Relaxed structures: Fm-3m NaH(100) on R-3 MnTiO3(01-12)

5 cells of NaH(100) on 2 of MnTiO3(01-12), with [01-3] along [20-2-1]; the film is strained by +4.5% and −3.9% in the plane and −0.1% along its normal. The learned potential PET-MAD placed the film on the substrate, for up to three pairs of terminations. DFT then relaxed up to 6 Å on each side of the interface, with the rest of the substrate held and the rest of the film rigid, and the same atoms of each slab alone.

The interface (40 H, 20 Mn, 40 Na, 60 O and 20 Ti atoms), relaxed in r2SCAN+rVV10:
180
Lattice="5.113 5.5626 0 -5.113 5.5626 0 0 0 50.4" pbc="T T F"
O -0.746 4.11 7.433
O -0.746 9.672 7.433
O -1.625 6.794 7.525
O 3.488 6.794 7.525
Mn -2.428 3.129 7.84
Mn 2.685 3.129 7.84
Ti -0.218 5.756 7.94
Ti 4.895 5.756 7.94
O 1.069 1.783 8.387
O 1.069 7.345 8.387
O -3.523 4.75 8.523
O 1.59 4.75 8.523
Ti -2.689 6.245 9.238
Ti 2.424 6.245 9.238
Mn 0.052 3.321 9.259
Mn 0.052 8.883 9.259
O -0.879 5.508 9.645
O 4.234 5.508 9.645
O -1.844 2.635 9.732
O -1.844 8.197 9.732
O -3.282 6.357 11.003
O 1.831 6.357 11.003
O 0.869 3.552 11.122
O 0.869 9.114 11.122
Ti -2.552 8.321 11.423
Ti 2.561 8.321 11.423
Mn -0.004 5.547 11.459
Mn -0.004 11.11 11.459
O -1.557 4.17 12.11
O 3.556 4.17 12.11
O -0.999 1.631 12.227
O -0.999 7.194 12.227
Ti 0 3.06 12.94
Ti 0 8.623 12.94
Mn -2.557 5.777 12.98
Mn 2.556 5.777 12.98
O 1.679 2.257 13.225
O 1.68 7.819 13.225
O -4.433 4.977 13.398
O 0.68 4.977 13.398
O -0.68 3.175 14.692
O -0.68 8.738 14.692
O -1.679 5.895 14.864
O 3.433 5.895 14.864
Mn -2.557 7.938 15.11
Mn 2.557 7.938 15.11
Ti 0 5.092 15.15
Ti 0 10.654 15.15
O -4.114 6.52 15.863
O 0.999 6.52 15.863
O -3.556 3.981 15.98
O 1.557 3.981 15.98
Mn 0 2.564 16.733
Ti -2.557 5.41 16.693
Ti 2.557 5.41 16.693
Mn 0 8.126 16.733
O -0.877 4.606 16.978
O -0.877 10.169 16.978
O -1.876 7.326 17.151
O 3.237 7.326 17.151
O -3.237 5.525 18.445
O 1.876 5.525 18.445
O 0.877 2.682 18.617
O 0.877 8.245 18.617
Mn 0 4.725 18.863
Ti -2.557 7.441 18.903
Ti 2.557 7.441 18.903
Mn 0 10.287 18.863
O -1.561 3.303 19.588
O -1.55 8.864 19.601
O -0.993 6.335 19.703
O 4.119 6.324 19.694
Ti -0.002 2.18 20.407
Mn -2.562 4.916 20.427
Mn 2.557 4.913 20.43
Ti 0.007 7.755 20.418
O -3.435 6.959 20.725
O 1.687 6.953 20.719
O 0.69 4.102 20.851
O 0.717 9.669 20.92
O -0.722 2.311 22.117
O -0.651 7.859 22.152
O 3.456 4.968 22.263
O -1.689 5.087 22.273
Ti 0.002 4.224 22.593
Mn -2.573 7.212 22.59
Mn 2.507 7.172 22.603
Ti 0.067 9.78 22.688
O 0.955 5.66 23.309
O 1.486 3.154 23.46
O -4.182 5.71 23.469
O 1.551 8.753 23.589
Ti 2.648 4.626 23.995
Ti -2.432 4.81 24.068
Mn -0.041 7.228 24.136
Mn -0.149 1.788 24.198
O -0.935 3.737 24.298
O -0.943 9.239 24.35
O 3.172 6.376 24.514
O -1.915 6.515 24.601
Na 2.321 8.102 25.79
H 2.17 4.196 25.928
H -2.456 4.566 25.979
H 0.522 6.884 26.013
Na 0.019 4.56 26.129
H -0.19 2.018 26.226
Na -3.629 6.224 26.415
Na -1.14 8.3 26.388
Na 3.67 5.65 26.564
H 0.197 9.986 26.866
Na -0.801 2.201 28.747
H 0.123 4.459 28.66
Na 1.089 6.71 28.66
H -1.023 7.727 28.72
Na 2.136 3.4 28.796
Na -1.921 5.401 28.823
H 3.161 5.61 28.784
H -3.845 6.654 28.785
H -2.857 3.192 28.863
Na 0.224 9.908 28.902
H -0.88 2.185 31.171
Na -2.925 3.298 31.171
H 2.188 3.298 31.171
Na 0.142 4.41 31.171
H -1.903 5.523 31.171
Na 3.21 5.523 31.171
Na -3.948 6.635 31.171
H 1.165 6.635 31.171
Na -0.88 7.748 31.171
H 0.142 9.973 31.171
Na -0.88 2.185 33.549
H -2.925 3.298 33.549
Na 2.188 3.298 33.549
H 0.142 4.41 33.549
Na -1.903 5.523 33.549
H 3.21 5.523 33.549
H -3.948 6.635 33.549
Na 1.165 6.635 33.549
H -0.88 7.748 33.549
Na 0.142 9.973 33.549
H -0.88 2.185 35.926
Na -2.925 3.298 35.926
H 2.188 3.298 35.926
Na 0.142 4.41 35.926
H -1.903 5.523 35.926
Na 3.21 5.523 35.926
Na -3.948 6.635 35.926
H 1.165 6.635 35.926
Na -0.88 7.748 35.926
H 0.142 9.973 35.926
Na -0.88 2.185 38.304
H -2.925 3.298 38.304
Na 2.188 3.298 38.304
H 0.142 4.41 38.304
Na -1.903 5.523 38.304
H 3.21 5.523 38.304
H -3.948 6.635 38.304
Na 1.165 6.635 38.304
H -0.88 7.748 38.304
Na 0.142 9.973 38.304
H -0.886 2.194 40.666
Na -2.934 3.303 40.672
H 2.182 3.307 40.666
Na 0.134 4.416 40.672
H -1.909 5.532 40.666
Na 3.202 5.528 40.672
Na -3.956 6.641 40.672
H 1.159 6.644 40.666
Na -0.889 7.753 40.672
H 0.137 9.982 40.666
Na -0.881 2.185 43.036
Na 2.187 3.298 43.036
Na -1.904 5.523 43.036
Na 1.164 6.636 43.036
Na 0.141 9.973 43.036
H -2.923 3.304 43.053
H 0.145 4.417 43.053
H 3.212 5.529 43.053
H -3.946 6.642 43.053
H -0.878 7.754 43.053

The strained slab of Fm-3m NaH(100) alone (40 H and 40 Na atoms), relaxed in r2SCAN+rVV10:
80
Lattice="5.113 5.5626 0 -5.113 5.5626 0 0 0 30.24" pbc="T T F"
H -0.887 2.182 6.817
Na -2.923 3.289 6.831
H 2.181 3.295 6.813
Na 0.143 4.411 6.831
H -1.907 5.52 6.819
Na 3.209 5.503 6.829
Na -3.948 6.629 6.83
H 1.159 6.631 6.815
Na -0.873 7.746 6.831
H 0.14 9.963 6.808
Na -0.878 2.179 9.191
H -2.928 3.292 9.199
Na 2.192 3.288 9.197
H 0.143 4.406 9.2
Na -1.9 5.517 9.194
H 3.209 5.515 9.191
H -3.951 6.626 9.196
Na 1.169 6.624 9.196
H -0.883 7.745 9.198
Na 0.148 9.963 9.195
H -0.877 2.175 11.55
Na -2.923 3.288 11.55
H 2.19 3.288 11.55
Na 0.145 4.4 11.55
H -1.9 5.513 11.55
Na 3.213 5.513 11.55
Na -3.945 6.625 11.55
H 1.168 6.625 11.55
Na -0.877 7.738 11.55
H 0.145 9.963 11.55
Na -0.877 2.175 13.928
H -2.923 3.288 13.928
Na 2.19 3.288 13.928
H 0.145 4.4 13.928
Na -1.9 5.513 13.928
H 3.213 5.513 13.928
H -3.945 6.625 13.928
Na 1.168 6.625 13.928
H -0.877 7.738 13.928
Na 0.145 9.963 13.928
H -0.877 2.175 16.306
Na -2.923 3.288 16.306
H 2.19 3.288 16.306
Na 0.145 4.4 16.306
H -1.9 5.513 16.306
Na 3.213 5.513 16.306
Na -3.945 6.625 16.306
H 1.168 6.625 16.306
Na -0.877 7.738 16.306
H 0.145 9.963 16.306
Na -0.877 2.175 18.684
H -2.923 3.288 18.684
Na 2.19 3.288 18.684
H 0.145 4.4 18.684
Na -1.9 5.513 18.684
H 3.213 5.513 18.684
H -3.945 6.625 18.684
Na 1.168 6.625 18.684
H -0.877 7.738 18.684
Na 0.145 9.963 18.684
H -0.883 2.184 21.045
H 2.184 3.297 21.045
H -1.906 5.522 21.045
H 1.162 6.634 21.045
H 0.139 9.972 21.045
Na -2.931 3.293 21.051
Na 0.137 4.406 21.051
Na 3.205 5.518 21.051
Na -3.954 6.631 21.051
Na -0.886 7.743 21.051
Na -0.879 2.175 23.416
H -2.92 3.294 23.432
Na 2.189 3.288 23.416
H 0.147 4.407 23.432
Na -1.901 5.513 23.416
H 3.215 5.519 23.432
H -3.943 6.632 23.432
Na 1.167 6.625 23.416
H -0.875 7.744 23.432
Na 0.144 9.963 23.416
